Relaxed surfaces of Mg3TeSe2 (C2/c)

Miller indices refer to the conventional cell with roughly a = 6.9 Å, b = 11.9 Å, c = 6.9 Å, beta = 109.5°. A slab's termination, or an adsorbate's site, needn't be the most stable one. Unless it was free, the lattice is the bulk crystal's, which may come from another functional.

A (131) slab (24 Mg, 16 Se and 8 Te atoms), relaxed in r2SCAN:
48
Lattice="8.9234 0 0 3.5314 10.694 0 0 0 23.0434" pbc="T T F"
Te 0.438 1.318 6.96
Te 4.037 3.16 6.968
Se 9.272 10.194 7.243
Se 7.591 4.986 7.252
Se 11.131 6.706 7.27
Se 5.756 8.43 7.261
Mg 11.94 9.259 7.43
Mg 3.171 0.267 7.515
Mg 6.672 2.147 7.472
Mg 10.149 4.179 7.485
Mg 4.934 5.898 7.527
Mg 8.453 7.575 7.453
Mg 4.005 3.129 9.889
Mg 7.518 4.818 9.891
Mg 0.491 1.443 9.998
Mg 2.281 6.553 10.007
Mg 5.761 8.453 9.982
Mg 9.242 10.393 9.96
Se 3.114 0.473 10.136
Se 6.699 2.221 10.091
Se 1.34 3.988 10.102
Se 4.862 5.787 10.144
Te 8.465 7.602 10.248
Te 12.008 9.404 10.229
Te 4.013 3.084 12.814
Te 7.555 4.885 12.796
Se 0.451 1.321 12.907
Se 2.234 6.7 12.899
Se 5.757 8.5 12.942
Mg 3.075 0.351 13.045
Mg 4.816 5.934 13.037
Se 9.321 10.267 12.953
Mg 6.779 2.095 13.083
Mg 1.336 4.035 13.061
Mg 8.503 7.67 13.153
Mg 3.092 9.358 13.154
Mg 9.318 1.527 15.529
Mg 11.086 6.59 15.516
Mg 4.08 3.228 15.614
Mg 7.567 4.913 15.591
Mg 5.872 8.309 15.559
Mg 9.348 10.341 15.571
Se 6.748 2.294 15.801
Se 1.341 4.058 15.783
Se 4.889 5.782 15.773
Se 8.429 7.501 15.792
Te 3.127 0.475 16.084
Te 11.983 9.328 16.076

A (10-1) slab (24 Mg, 16 Se and 8 Te atoms), relaxed in r2SCAN:
48
Lattice="7.9897 0 0 0 11.9817 0 0 0 23.0162" pbc="T T F"
Te 1.018 0.955 6.97
Te 5.013 5.036 6.97
Se 1.01 8.946 7.243
Se 5.004 9.026 7.243
Se 4.961 0.991 7.259
Se 0.967 5 7.259
Mg 2.847 7.009 7.383
Mg 6.842 10.964 7.383
Mg 6.967 2.948 7.485
Mg 2.972 3.043 7.485
Mg 7.095 7.064 7.547
Mg 3.1 10.908 7.547
Mg 4.889 1.067 9.889
Mg 0.894 4.924 9.889
Mg 1.122 1.06 10.037
Mg 5.117 4.931 10.037
Mg 1.018 8.979 9.963
Mg 5.013 8.993 9.963
Se 2.996 3.003 10.107
Se 6.991 2.988 10.107
Te 3.033 6.958 10.186
Se 6.979 7.002 10.159
Se 2.984 10.971 10.159
Te 7.028 11.015 10.186
Te 4.973 0.967 12.831
Te 0.978 5.024 12.831
Se 1.027 1.011 12.857
Se 5.022 4.98 12.857
Se 1.015 8.979 12.909
Se 5.01 8.994 12.909
Mg 6.884 7.051 12.979
Mg 2.889 10.922 12.979
Mg 2.993 3.003 13.053
Mg 6.988 2.988 13.053
Mg 3.117 7.058 13.127
Mg 7.112 10.914 13.127
Mg 0.911 1.073 15.47
Mg 4.906 4.918 15.47
Mg 1.039 8.939 15.531
Mg 5.034 9.033 15.531
Mg 5.159 1.018 15.634
Mg 1.165 4.973 15.634
Se 3.002 3.035 15.773
Se 6.996 2.955 15.773
Se 3.045 6.982 15.757
Se 7.04 10.99 15.757
Te 6.988 6.946 16.046
Te 2.994 11.027 16.046
